Relaxed point defects in SiN3Ga3C (P3m1)

Each is one defect in a periodic cell, named by the atoms that it adds and removes. Nearby atoms may have rearranged, and its site needn't be the most stable one. Unless it was free, the lattice is the bulk crystal's, which may come from another functional.

N in place of one Si atom (C12Ga36N37Si11, charge -2, atomic moments summing to 0.7 μB), loosely relaxed in r2SCAN+rVV10:
96
Lattice="0 0 10.2995 9.4241 5.441 0 0 10.882 0" pbc="T T T"
Si 0.005 5.437 -0.001
Si 6.267 5.487 0.002
Si 7.803 8.151 0.002
Si 7.939 13.71 0
N 1.556 2.688 1.804
N 0.01 5.442 1.813
N 3.139 5.411 1.807
N 6.272 5.44 1.809
N 1.598 8.133 1.799
N 4.712 8.16 1.808
N 7.847 8.17 1.807
N 3.178 10.871 1.798
N 6.307 10.898 1.807
N 4.715 13.592 1.81
N 7.876 13.629 1.805
N 0.021 10.87 2.077
Ga 1.576 9.97 2.438
Ga 1.568 4.504 2.487
Ga 4.718 4.524 2.495
Ga 7.883 4.569 2.508
Ga 3.145 7.237 2.489
Ga 9.407 7.212 2.509
Ga 0.022 7.272 2.49
Ga 6.287 7.251 2.494
Ga 4.728 9.979 2.488
Ga 7.863 9.974 2.496
Ga 3.135 12.667 2.485
Ga 6.306 12.712 2.486
N -0.001 1.843 4.449
N 1.576 4.528 4.412
N 4.712 4.525 4.417
N 7.828 4.519 4.449
N 3.155 7.235 4.412
N 0.006 7.25 4.414
N 6.283 7.254 4.418
N 1.622 9.944 4.411
N 4.735 9.971 4.411
N 7.86 9.978 4.418
N 3.145 12.691 4.41
N 6.29 12.693 4.411
Ga 0.029 10.865 5.039
Ga 1.575 2.713 5.113
Ga 0.009 5.44 5.107
Ga 3.145 5.432 5.11
Ga 6.282 5.438 5.115
Ga 1.587 8.159 5.108
Ga 4.711 8.161 5.106
Ga 7.855 8.162 5.116
Ga 3.152 10.869 5.106
Ga 6.291 10.883 5.109
Ga 4.715 13.593 5.103
Ga 7.86 13.601 5.114
N 1.578 2.71 7.029
N 0.006 5.435 7.025
N 3.143 5.426 7.028
N 6.282 5.445 7.028
N 1.578 8.139 7.013
N 4.707 8.164 7.022
N 7.848 8.161 7.029
N 0.04 10.86 6.97
N 3.164 10.885 7.012
N 6.295 10.888 7.027
N 4.72 13.599 7.022
N 7.867 13.601 7.031
Ga 0.002 1.761 7.708
Ga 1.568 4.514 7.739
Ga 4.72 4.529 7.74
Ga 0.017 7.255 7.741
Ga 3.137 7.25 7.746
Ga 6.274 7.258 7.738
Ga 4.714 9.979 7.745
Ga 7.86 9.97 7.742
Ga 3.148 12.679 7.738
Ga 6.297 12.706 7.738
Ga 7.902 15.441 7.707
Ga 1.59 9.963 7.789
C 7.899 4.737 9.719
C 9.27 7.116 9.719
C 1.752 9.87 9.712
C 1.536 4.457 9.765
C 4.712 4.517 9.765
C 3.148 7.187 9.769
C 0.03 7.258 9.766
C 6.225 7.286 9.753
C 4.774 9.999 9.768
C 7.864 9.988 9.767
C 3.15 12.668 9.763
C 6.329 12.761 9.765
Si 1.52 2.592 10.297
Si 3.138 5.388 10.294
N 8.564 5.937 10.287
Si 1.617 8.185 10.273
Si 4.691 8.173 10.287
Si 3.143 10.832 10.271
Si 6.322 10.913 10.294
Si 4.718 13.599 10.296

N in place of one Si atom (C12Ga36N37Si11, charge -4, atomic moments summing to 0.6 μB), loosely relaxed in r2SCAN+rVV10:
96
Lattice="0 0 10.2995 9.4241 5.441 0 0 10.882 0" pbc="T T T"
Si 3.163 5.453 0.015
Si 6.281 5.469 0.026
Si 4.729 8.177 0.011
Si 7.924 8.161 0.005
Si 6.299 10.886 0.023
Si 4.727 13.6 0.012
Si 7.894 13.6 0.031
N 9.008 15.246 0.079
N 9.22 15.981 1.197
N 4.705 2.727 1.826
N 1.585 2.772 1.793
N 0.004 5.458 1.819
N 3.147 5.469 1.828
N 6.259 5.452 1.833
N 7.892 8.15 1.824
N 1.56 8.207 1.8
N 4.719 8.173 1.825
N 3.146 10.894 1.789
N 6.282 10.869 1.836
N 7.807 13.578 1.834
Ga 1.344 10.193 2.404
Ga 0.065 1.573 2.457
Ga 3.094 1.813 2.481
Ga 1.568 4.538 2.495
Ga 4.708 4.543 2.508
Ga 7.921 4.6 2.524
Ga 0 7.301 2.481
Ga 3.112 7.306 2.487
Ga 6.319 7.271 2.5
Ga 7.876 9.948 2.5
Ga 4.68 9.987 2.497
Ga 6.271 12.689 2.51
N 3.14 1.834 4.414
N 4.705 4.544 4.432
N 1.576 4.565 4.423
N 3.144 7.266 4.417
N 6.273 7.279 4.431
N 1.578 9.966 4.435
N 4.713 9.989 4.422
N 7.842 10 4.428
N 6.268 12.703 4.435
N 9.417 12.699 4.416
N 7.825 4.537 4.475
N 9.408 7.34 4.51
Ga 0.013 0.048 5.075
Ga 1.562 2.743 5.122
Ga 4.701 2.729 5.121
Ga 3.139 5.461 5.116
Ga 6.274 5.464 5.121
Ga 1.566 8.181 5.101
Ga 4.703 8.18 5.119
Ga 7.852 8.188 5.144
Ga 3.122 10.89 5.092
Ga 6.278 10.892 5.123
Ga 9.421 10.889 5.111
Ga 7.85 13.608 5.116
N 0.004 0.009 7.022
N 1.599 2.737 7.031
N 4.727 2.732 7.041
N -0.001 5.43 7.029
N 3.146 5.452 7.033
N 6.265 5.461 7.034
N 1.566 8.141 7.014
N 4.704 8.173 7.041
N 3.164 10.907 7.003
N 6.289 10.889 7.04
N 7.854 13.597 7.03
N 7.826 8.174 7.053
Ga 7.863 4.556 7.73
Ga 0.002 7.25 7.744
Ga 1.574 9.985 7.736
Ga 0.006 1.818 7.799
Ga 3.143 1.82 7.752
Ga 1.574 4.531 7.765
Ga 4.712 4.545 7.758
Ga 3.131 7.269 7.767
Ga 6.282 7.266 7.774
Ga 4.703 9.991 7.758
Ga 7.857 9.968 7.78
Ga 6.293 12.7 7.774
C 1.867 9.833 9.622
C 0.019 2.02 9.701
C 7.711 4.466 9.709
C 0.015 7.207 9.749
C 3.16 1.828 9.768
C 4.72 4.537 9.782
C 1.619 4.573 9.78
C 3.181 7.233 9.788
C 6.293 7.282 9.794
C 4.764 9.982 9.779
C 7.849 10.006 9.8
C 6.283 12.673 9.795
Si 1.543 2.727 10.285
Si 0.021 5.431 10.297
Si 1.576 8.182 10.286
Si 3.162 10.881 10.281

C in place of one Ga atom (C13Ga35N36Si12, charge +1), loosely relaxed in r2SCAN+rVV10:
96
Lattice="0 0 10.2995 9.4241 5.441 0 0 10.882 0" pbc="T T T"
Si 0.003 5.442 0.005
Si 6.284 5.441 0.002
Si 3.145 10.883 0.002
N 0.002 0.031 1.739
N 1.544 2.705 1.734
N 7.886 8.145 1.737
N 0.003 5.438 1.817
N 3.133 5.436 1.811
N 6.287 5.442 1.814
N 1.574 8.173 1.811
N 4.726 8.155 1.813
N 3.141 10.884 1.814
N 6.296 10.877 1.812
N 4.703 13.596 1.813
N 7.854 13.613 1.811
Ga 0.003 1.813 2.474
Ga 3.115 1.821 2.494
Ga 1.567 4.508 2.495
Ga 4.712 4.533 2.497
Ga 7.872 4.551 2.494
Ga 0.002 7.257 2.497
Ga 3.145 7.255 2.503
Ga 6.312 7.262 2.494
Ga 7.862 9.949 2.496
Ga 1.555 9.992 2.495
Ga 4.716 9.974 2.497
Ga 6.283 12.696 2.504
N 0.002 1.814 4.375
N 3.106 1.827 4.436
N 1.566 4.498 4.437
N 4.713 4.534 4.418
N 7.884 4.559 4.437
N 0.001 7.256 4.418
N 3.144 7.257 4.43
N 6.322 7.267 4.436
N 7.862 9.939 4.438
N 1.542 10 4.437
N 4.714 9.976 4.417
N 6.282 12.697 4.431
Ga 4.698 2.719 5.105
Ga 0.002 5.445 5.098
Ga 3.135 5.432 5.105
Ga 6.281 5.44 5.097
Ga 1.568 8.174 5.105
Ga 4.729 8.16 5.103
Ga 3.146 10.881 5.096
Ga 6.293 10.873 5.105
Ga 7.859 13.615 5.105
Ga 0.002 0.065 5.156
Ga 1.516 2.69 5.156
Ga 7.912 8.13 5.156
N 4.654 2.704 7.03
N 3.096 5.401 7.029
N 6.268 5.434 7.015
N 0.003 5.461 7.015
N 4.775 8.145 7.028
N 1.56 8.228 7.029
N 6.335 10.84 7.029
N 3.161 10.876 7.014
N 7.868 13.665 7.029
N 0.001 0.359 7.157
N 1.261 2.543 7.154
N 8.169 7.982 7.156
Ga 1.508 4.502 7.748
Ga 4.695 4.526 7.739
Ga 7.848 4.606 7.749
Ga 6.342 7.218 7.748
Ga 0.002 7.276 7.737
Ga 3.144 7.257 7.728
C 9.423 7.253 7.684
Ga 7.921 9.943 7.749
Ga 4.732 9.967 7.738
Ga 1.579 10.05 7.749
Ga 3.082 12.66 7.748
Ga 6.282 12.697 7.729
C 0 1.811 9.432
C 1.57 4.541 9.755
C 4.713 4.533 9.769
C 7.848 4.532 9.757
C 6.281 7.249 9.754
C 0.002 7.254 9.768
C 3.145 7.256 9.761
C 1.579 9.974 9.757
C 4.714 9.974 9.768
C 7.859 9.982 9.756
C 3.146 12.691 9.755
C 6.283 12.695 9.763
Si 1.574 2.723 10.214
Si 7.854 8.163 10.216
Si 0.002 10.878 10.218
Si 3.143 5.443 10.296
Si 1.574 8.161 10.296
Si 4.717 8.161 10.298
Si 6.286 10.881 10.297
Si 4.713 13.601 10.298
Si 7.855 13.602 10.296

Ga in place of one N atom (C12Ga37N35Si12, charge +2), loosely relaxed in r2SCAN+rVV10:
96
Lattice="0 0 10.2995 9.4241 5.441 0 0 10.882 0" pbc="T T T"
Si 1.586 2.715 0
Si 0.001 5.417 0.008
Si 1.579 8.11 0.033
Si 4.711 8.16 0.003
Si 7.839 8.155 0
Si 0.001 10.878 0.017
Si 3.203 10.907 0.049
Si 7.848 13.55 0.034
Si 4.714 13.6 0.002
Si 6.222 5.466 0.05
N 1.582 2.713 1.797
N 0.001 5.426 1.809
N 3.131 5.428 1.802
N 6.223 5.468 1.816
N 1.573 8.107 1.809
N 4.706 8.163 1.806
N 7.843 8.153 1.797
N 0.001 10.863 1.806
N 3.202 10.908 1.816
N 6.295 10.869 1.803
N 7.852 13.547 1.81
N 4.72 13.603 1.806
Ga 0.001 1.819 2.447
Ga 7.799 4.509 2.379
Ga 1.626 9.95 2.379
Ga 3.147 1.823 2.513
Ga 1.565 4.521 2.502
Ga 4.69 4.525 2.515
Ga 0.001 7.233 2.514
Ga 3.154 7.234 2.506
Ga 6.277 7.265 2.514
Ga 4.734 9.967 2.516
Ga 7.86 9.962 2.501
Ga 6.27 12.674 2.507
N 7.751 4.509 4.256
N 1.672 9.95 4.255
N 0 1.809 4.36
N 1.56 4.517 4.421
N 4.688 4.527 4.427
N 3.151 7.241 4.424
N 0 7.257 4.434
N 6.281 7.253 4.427
N 4.735 9.967 4.429
N 7.865 9.957 4.42
N 3.141 12.693 4.427
N 6.272 12.68 4.427
Ga 0 10.821 4.748
Ga 1.589 8.188 5.026
Ga 7.835 13.629 5.027
Ga 1.557 2.695 5.091
Ga 4.706 2.718 5.1
Ga 0 5.435 5.098
Ga 3.121 5.431 5.094
Ga 6.273 5.431 5.063
Ga 7.867 8.135 5.09
Ga 4.717 8.158 5.101
Ga 3.151 10.872 5.064
Ga 6.304 10.869 5.095
Ga 9.421 15.348 6.799
N 1.546 2.671 7.02
N 4.721 2.737 7.022
N 0.001 5.45 7.019
N 3.084 5.467 7.015
N 6.219 5.464 7.004
N 7.876 8.107 7.019
N 4.702 8.179 7.023
N 1.501 8.297 7.004
N 3.205 10.903 7.006
N 6.344 10.895 7.016
N 7.923 13.736 7.005
Ga 3.152 1.83 7.732
Ga 1.543 4.515 7.736
Ga 4.63 4.545 7.728
Ga 3.156 7.255 7.737
Ga 6.269 7.27 7.732
Ga 4.796 9.987 7.729
Ga 7.886 9.95 7.737
Ga 6.265 12.691 7.736
Ga -0.001 1.798 7.797
Ga 0 7.215 7.77
Ga 7.453 4.495 8.022
Ga 1.966 9.939 8.019
C 0 1.796 9.791
C 1.565 4.52 9.755
C 4.701 4.528 9.753
C 0.001 7.242 9.765
C 3.14 7.244 9.752
C 6.275 7.249 9.753
C 4.724 9.969 9.754
C 7.86 9.96 9.756
C 3.149 12.69 9.754
C 6.285 12.684 9.752
C 7.809 4.514 9.903
C 1.616 9.956 9.902
Si 3.131 5.426 10.298
Si 6.295 10.866 10.298

Ga in place of one N atom (C12Ga37N35Si12, charge +4), loosely relaxed in r2SCAN+rVV10:
96
Lattice="0 0 10.2995 9.4241 5.441 0 0 10.882 0" pbc="T T T"
Si 0.001 0.003 0.004
Si 4.713 2.724 0.005
Si 0.001 5.412 0.02
Si 3.133 5.432 -0.001
Si 6.236 5.468 0.05
Si 1.574 8.12 0.034
Si 4.712 8.165 0.004
Si 3.19 10.909 0.049
Si 6.293 10.872 0.001
Si 7.852 13.561 0.035
N 1.585 2.721 1.792
N 0.001 5.424 1.815
N 3.138 5.436 1.798
N 6.26 5.448 1.83
N 1.573 8.138 1.822
N 4.711 8.161 1.802
N 7.841 8.161 1.792
N 0 10.88 1.813
N 3.165 10.889 1.83
N 6.288 10.877 1.799
N 4.715 13.601 1.804
N 7.852 13.579 1.824
Ga 0.001 1.856 2.431
Ga 7.825 4.517 2.443
Ga 1.6 9.958 2.441
Ga 3.147 1.823 2.505
Ga 1.574 4.531 2.497
Ga 4.693 4.524 2.504
Ga 0.001 7.228 2.497
Ga 3.162 7.237 2.489
Ga 6.278 7.264 2.505
Ga 4.732 9.965 2.504
Ga 7.851 9.971 2.497
Ga 6.263 12.678 2.491
N 0 1.88 4.372
N 1.573 4.536 4.413
N 4.708 4.523 4.418
N -0.001 7.243 4.423
N 3.17 7.241 4.41
N 6.289 7.249 4.42
N 1.589 9.962 4.395
N 4.716 9.965 4.417
N 7.852 9.976 4.413
N 3.134 12.69 4.421
N 6.253 12.681 4.413
N 7.835 15.403 4.398
Ga 0 0.074 4.722
Ga 1.609 8.112 5.008
Ga 7.815 13.552 5.009
Ga 1.588 2.736 5.088
Ga 4.699 2.72 5.098
Ga 0 5.418 5.093
Ga 3.141 5.43 5.081
Ga 6.258 5.444 5.079
Ga 4.725 8.161 5.097
Ga 7.836 8.175 5.087
Ga 3.166 10.885 5.08
Ga 6.284 10.869 5.082
Ga 9.422 15.059 6.757
N 1.574 2.69 7.011
N 4.726 2.732 7.021
N 0 5.415 7.014
N 3.09 5.461 7.003
N 6.192 5.468 7.002
N 7.848 8.125 7.01
N 1.485 8.244 6.997
N 4.698 8.174 7.019
N 3.232 10.908 7.003
N 6.337 10.893 7.003
N 7.941 13.684 6.999
Ga 3.16 1.825 7.745
Ga 1.56 4.53 7.741
Ga 4.61 4.534 7.734
Ga 3.18 7.223 7.741
Ga 6.261 7.266 7.744
Ga 4.815 9.975 7.734
Ga 7.864 9.967 7.741
Ga 6.243 12.66 7.743
Ga 0 1.993 7.802
Ga 0.001 7.129 7.816
Ga 7.362 4.442 7.982
Ga 2.056 9.886 7.98
C 0 1.799 9.767
C 1.567 4.525 9.754
C 4.707 4.535 9.757
C 7.833 4.524 9.841
C 0 7.238 9.789
C 3.134 7.256 9.751
C 6.272 7.251 9.757
C 1.591 9.966 9.841
C 4.717 9.975 9.757
C 7.857 9.965 9.755
C 3.152 12.692 9.759
C 6.29 12.696 9.753
Si 1.599 2.724 10.298
Si 7.827 8.164 10.298

Ga in place of one N atom (C12Ga37N35Si12, charge -2), loosely relaxed in r2SCAN+rVV10:
96
Lattice="0 0 10.2995 9.4241 5.441 0 0 10.882 0" pbc="T T T"
Si 4.715 2.737 0.01
Si 0 5.455 0.008
Si 3.142 5.458 0.007
Si 6.286 5.459 0.004
Si 1.574 8.176 0.008
Si 4.71 8.178 0.009
Si 3.141 10.899 0.004
Si 6.284 10.9 0.007
Si 7.852 13.618 0.008
N 1.652 2.782 1.673
N 7.772 8.224 1.672
N 0.002 10.805 1.676
N 4.719 2.743 1.809
N 0.001 5.441 1.816
N 3.149 5.459 1.806
N 6.298 5.466 1.811
N 1.569 8.171 1.806
N 4.706 8.184 1.807
N 3.129 10.907 1.812
N 6.277 10.901 1.805
N 7.856 13.612 1.807
Ga -0.001 1.829 2.191
Ga 3.116 1.849 2.517
Ga 1.575 4.516 2.518
Ga 4.725 4.559 2.504
Ga 7.883 4.565 2.517
Ga 0 7.257 2.507
Ga 3.141 7.27 2.501
Ga 6.309 7.29 2.517
Ga 1.544 10.004 2.518
Ga 4.701 9.999 2.504
Ga 7.85 9.958 2.519
Ga 6.284 12.712 2.501
Ga 0 1.835 4.363
N 4.748 4.572 4.418
N 1.656 4.653 4.424
N -0.001 7.23 4.42
N 3.141 7.271 4.406
N 6.148 7.294 4.423
N 1.62 9.861 4.425
N 4.677 10.013 4.418
N 7.765 10.102 4.425
N 3.276 12.736 4.423
N 6.282 12.715 4.406
N 7.809 15.309 4.424
Ga 4.782 2.777 5.112
Ga 0 5.399 5.091
Ga 3.208 5.499 5.109
Ga 6.336 5.489 5.089
Ga 1.573 8.097 5.112
Ga 4.642 8.216 5.11
Ga 3.092 10.928 5.089
Ga 6.213 10.943 5.11
Ga 7.851 13.543 5.111
Ga 1.741 2.831 5.189
Ga 7.682 8.28 5.188
Ga 0.007 10.707 5.187
N 4.739 2.751 7.033
N 0.001 5.455 7.017
N 3.169 5.472 7.03
N 6.288 5.459 7.014
N 1.573 8.147 7.032
N 4.686 8.191 7.032
N 3.139 10.9 7.014
N 6.257 10.915 7.031
N 7.853 13.588 7.032
N 1.644 2.778 7.124
N 7.782 8.221 7.124
N 0.002 10.816 7.125
Ga 0 1.83 7.63
Ga 7.826 4.52 7.737
Ga 1.583 4.59 7.738
Ga 4.724 4.557 7.737
Ga 0 7.259 7.738
Ga 6.243 7.261 7.737
Ga 1.6 9.96 7.738
Ga 4.702 9.997 7.737
Ga 7.841 10.032 7.737
Ga 3.182 12.701 7.739
Ga 3.142 7.269 7.75
Ga 6.283 12.712 7.751
C 0 1.83 9.715
C 7.828 4.532 9.742
C 1.572 4.583 9.742
C 6.251 7.257 9.74
C 1.598 9.973 9.742
C 7.852 10.025 9.741
C 3.173 12.698 9.743
C 4.712 4.551 9.769
C 0 7.272 9.77
C 3.142 7.27 9.773
C 4.713 9.991 9.768
C 6.282 12.713 9.774
Si 1.602 2.754 10.212
Si 7.823 8.195 10.211
Si 0.001 10.865 10.216

Ga in place of one N atom (C12Ga37N35Si12, charge -4), loosely relaxed in r2SCAN+rVV10:
96
Lattice="0 0 10.2995 9.4241 5.441 0 0 10.882 0" pbc="T T T"
Si 3.133 5.424 0.011
Si 4.738 8.134 0.018
Si 1.553 8.204 0.052
N 7.87 13.239 1.634
N 6.052 5.482 1.725
N 7.897 8.244 1.726
Ga 8.965 15.006 1.685
N 1.58 2.71 1.782
N 0.045 5.407 1.782
N 3.123 5.372 1.807
N 1.737 8.041 1.834
N 4.781 8.146 1.819
N 6.28 10.846 1.796
N 3.214 10.857 1.793
N 4.714 13.562 1.79
Ga 9.421 6.897 2.438
Ga 1.561 4.472 2.481
Ga 4.684 4.485 2.483
Ga 0.092 7.218 2.479
Ga 3.248 7.183 2.498
Ga 6.407 7.266 2.516
Ga 4.73 9.943 2.487
Ga 7.887 9.975 2.452
Ga 3.109 12.66 2.465
Ga 6.3 12.681 2.464
Ga 1.535 10.12 2.611
Ga 7.691 5.287 2.946
N 3.166 1.828 4.397
N 1.584 4.544 4.405
N 4.698 4.537 4.412
N 0.011 7.247 4.405
N 3.167 7.243 4.428
N 4.72 9.999 4.411
N 7.863 9.981 4.385
N 6.291 12.694 4.391
N 0.049 1.856 4.503
N 6.218 7.331 4.484
N 1.643 9.967 4.57
N 7.769 4.572 4.749
Ga 0.029 0.027 5.144
Ga 1.595 2.731 5.107
Ga 0.006 5.43 5.082
Ga 3.136 5.444 5.108
Ga 1.592 8.149 5.097
Ga 7.871 8.148 5.076
Ga 4.68 8.21 5.149
Ga 3.181 10.915 5.128
Ga 6.301 10.879 5.077
Ga 4.731 13.61 5.085
Ga 7.86 13.604 5.082
Ga 6.191 5.52 5.19
N 1.612 2.73 7.026
N 4.723 2.727 7
N 0.013 5.419 6.992
N 3.13 5.444 7.023
N 1.588 8.141 7.015
N 7.841 8.17 7.007
N 3.191 10.913 7.03
N 6.286 10.87 6.994
N 7.864 13.548 7.007
N 6.209 5.482 7.072
N 4.688 8.186 7.062
N 0.016 10.88 7.064
Ga 0.007 1.83 7.701
Ga 1.571 4.527 7.738
Ga 7.816 4.518 7.658
Ga 0.026 7.237 7.709
Ga 1.609 9.972 7.706
Ga 7.861 9.977 7.713
Ga 3.158 12.704 7.748
Ga 6.28 12.681 7.706
Ga 4.684 4.528 7.75
Ga 3.138 7.253 7.773
Ga 6.275 7.283 7.752
Ga 4.723 9.984 7.76
C 7.766 15.364 9.632
C 1.571 4.522 9.748
C 4.672 4.505 9.742
C 0.041 7.226 9.694
C 6.298 7.249 9.748
C 9.422 7.289 9.682
C 1.633 9.986 9.679
C 7.859 9.996 9.72
C 6.242 12.655 9.704
C 3.154 7.24 9.781
C 4.729 9.949 9.768
C 3.14 12.68 9.76
Si 7.855 13.515 10.209
Si 9.411 16.307 10.204
Si 1.561 2.705 10.298
Si 0.013 5.441 10.275
Si 6.256 5.41 10.279
Si 7.871 8.178 10.274
Si 3.151 10.86 10.294
Si 6.286 10.864 10.297
Si 4.706 13.585 10.283

Ga in place of one N atom (C12Ga37N35Si12, charge +3, atomic moments summing to 0.7 μB), loosely relaxed in r2SCAN+rVV10:
96
Lattice="0 0 10.2995 9.4241 5.441 0 0 10.882 0" pbc="T T T"
Si 4.714 2.721 0.004
Si 0.001 5.415 0.014
Si 3.131 5.428 -0.001
Si 1.576 8.116 0.036
Si 4.712 8.163 0.003
Si 0.001 10.876 0.009
Si 3.198 10.907 0.049
Si 6.294 10.868 0
Si 7.85 13.556 0.036
Si 6.228 5.466 0.051
N 1.581 2.714 1.795
N 0.001 5.426 1.812
N 3.133 5.432 1.801
N 6.242 5.457 1.823
N 1.572 8.124 1.817
N 4.707 8.161 1.804
N 7.845 8.154 1.794
N 0 10.869 1.807
N 3.183 10.898 1.822
N 6.292 10.873 1.801
N 4.718 13.602 1.805
N 7.852 13.564 1.819
Ga 0.001 1.831 2.443
Ga 7.812 4.515 2.414
Ga 1.612 9.956 2.413
Ga 3.148 1.823 2.509
Ga 1.569 4.525 2.498
Ga 4.691 4.525 2.509
Ga 0 7.23 2.507
Ga 3.156 7.236 2.499
Ga 6.276 7.264 2.508
Ga 4.733 9.966 2.508
Ga 7.856 9.965 2.498
Ga 6.268 12.676 2.5
N 7.79 4.516 4.325
N 1.634 9.957 4.323
N 0 1.835 4.371
N 3.138 1.812 4.423
N 1.564 4.525 4.416
N 4.695 4.526 4.422
N -0.001 7.249 4.429
N 3.158 7.242 4.418
N 6.285 7.252 4.422
N 4.728 9.967 4.421
N 7.86 9.965 4.415
N 6.264 12.682 4.421
Ga 0.001 10.88 4.747
Ga 1.597 8.152 5.019
Ga 7.827 13.592 5.02
Ga 1.572 2.715 5.088
Ga 4.703 2.72 5.098
Ga 0 5.427 5.097
Ga 3.129 5.431 5.087
Ga 6.264 5.439 5.069
Ga 4.721 8.161 5.096
Ga 7.852 8.154 5.086
Ga 3.161 10.88 5.069
Ga 6.296 10.87 5.087
Ga 9.421 15.215 6.812
N 1.561 2.682 7.015
N 4.723 2.735 7.021
N 0 5.434 7.018
N 3.085 5.466 7.008
N 6.203 5.469 6.999
N 7.861 8.118 7.012
N 4.701 8.178 7.019
N 1.491 8.275 6.999
N 3.221 10.908 7.001
N 6.342 10.895 7.008
N 7.935 13.714 7
Ga 3.157 1.828 7.738
Ga 1.551 4.524 7.739
Ga 4.619 4.542 7.729
Ga 3.169 7.24 7.739
Ga 6.264 7.269 7.736
Ga 4.807 9.983 7.728
Ga 7.875 9.96 7.739
Ga 6.254 12.676 7.74
Ga 0.001 7.177 7.791
Ga 9.423 7.335 7.79
Ga 7.396 4.465 8.002
Ga 2.023 9.909 8
C 0 1.791 9.773
C 1.566 4.521 9.755
C 4.703 4.531 9.753
C 0.001 7.241 9.777
C 3.137 7.249 9.752
C 6.273 7.249 9.754
C 4.722 9.972 9.753
C 7.859 9.96 9.755
C 3.151 12.691 9.756
C 6.287 12.69 9.753
C 7.818 4.518 9.872
C 1.606 9.96 9.871
Si 1.591 2.717 10.298
Si 7.833 8.157 10.298

Ga in place of one N atom (C12Ga37N35Si12, charge +1, atomic moments summing to 0.7 μB), loosely relaxed in r2SCAN+rVV10:
96
Lattice="0 0 10.2995 9.4241 5.441 0 0 10.882 0" pbc="T T T"
Si 1.605 2.729 0.028
Si 0 5.425 0.005
Si 3.139 5.428 0.004
Si 6.244 5.438 0.012
Si 1.574 8.11 0.02
Si 4.712 8.146 0.003
Si 7.825 8.165 0.018
Si 3.181 10.885 0.029
Si 6.285 10.863 0.003
Si 7.845 13.548 0.013
Si 4.713 13.588 0.003
N 1.611 2.728 1.809
N 3.138 5.431 1.807
N 6.239 5.449 1.796
N 1.569 8.106 1.805
N 4.708 8.149 1.809
N 7.818 8.164 1.803
N 3.181 10.891 1.81
N 6.288 10.861 1.807
N 9.423 10.865 1.811
N 7.85 13.538 1.797
N 4.718 13.591 1.809
N 9.418 16.303 1.785
Ga 0.002 1.835 2.394
Ga 1.605 9.942 2.396
Ga 7.805 15.374 2.383
Ga 1.571 4.532 2.51
Ga 4.698 4.518 2.508
Ga 3.147 7.236 2.512
Ga 6.273 7.242 2.517
Ga 4.725 9.956 2.51
Ga 7.855 9.965 2.512
Ga 3.154 12.688 2.522
Ga 6.274 12.669 2.508
Ga 9.42 12.675 2.518
N 0.004 1.86 4.287
N 1.625 9.934 4.289
N 7.767 15.351 4.267
N 1.565 4.528 4.421
N 4.692 4.511 4.422
N 3.141 7.242 4.428
N 6.291 7.23 4.433
N 4.716 9.948 4.422
N 7.857 9.959 4.428
N 3.134 12.676 4.434
N 6.268 12.665 4.421
N 9.42 12.689 4.434
Ga 9.396 16.292 4.719
Ga 1.553 2.702 5.081
Ga -0.001 5.433 5.109
Ga 3.134 5.43 5.097
Ga 6.285 5.403 5.082
Ga 4.719 8.139 5.107
Ga 7.88 8.13 5.08
Ga 1.569 8.177 5.08
Ga 3.131 10.853 5.083
Ga 6.282 10.856 5.097
Ga 4.706 13.581 5.109
Ga 7.836 13.599 5.083
Ga 9.392 16.284 6.929
N 1.613 2.764 7.013
N 0.006 5.443 7.029
N 6.223 5.409 7.013
N 3.131 5.459 7.013
N 4.733 8.136 7.026
N 7.899 8.103 7.023
N 1.559 8.205 7.023
N 6.303 10.829 7.012
N 3.21 10.867 7.015
N 7.81 13.529 7.014
N 4.711 13.58 7.027
Ga 4.653 4.506 7.732
Ga 1.585 4.58 7.736
Ga 3.166 7.241 7.733
Ga 6.296 7.213 7.731
Ga 4.773 9.932 7.737
Ga 7.87 9.974 7.734
Ga 6.245 12.623 7.733
Ga 3.149 12.682 7.729
Ga 9.413 12.699 7.732
Ga 0.085 2.078 7.918
Ga 1.86 9.885 7.926
Ga 7.574 15.231 7.875
C 1.571 4.528 9.761
C 4.697 4.516 9.756
C -0.001 7.239 9.754
C 3.145 7.238 9.757
C 6.282 7.239 9.752
C 4.72 9.955 9.762
C 7.855 9.962 9.757
C 3.142 12.681 9.756
C 6.273 12.669 9.757
C 7.812 15.377 9.836
C 0.005 1.837 9.854
C 1.607 9.944 9.858
Si 9.419 16.304 10.281
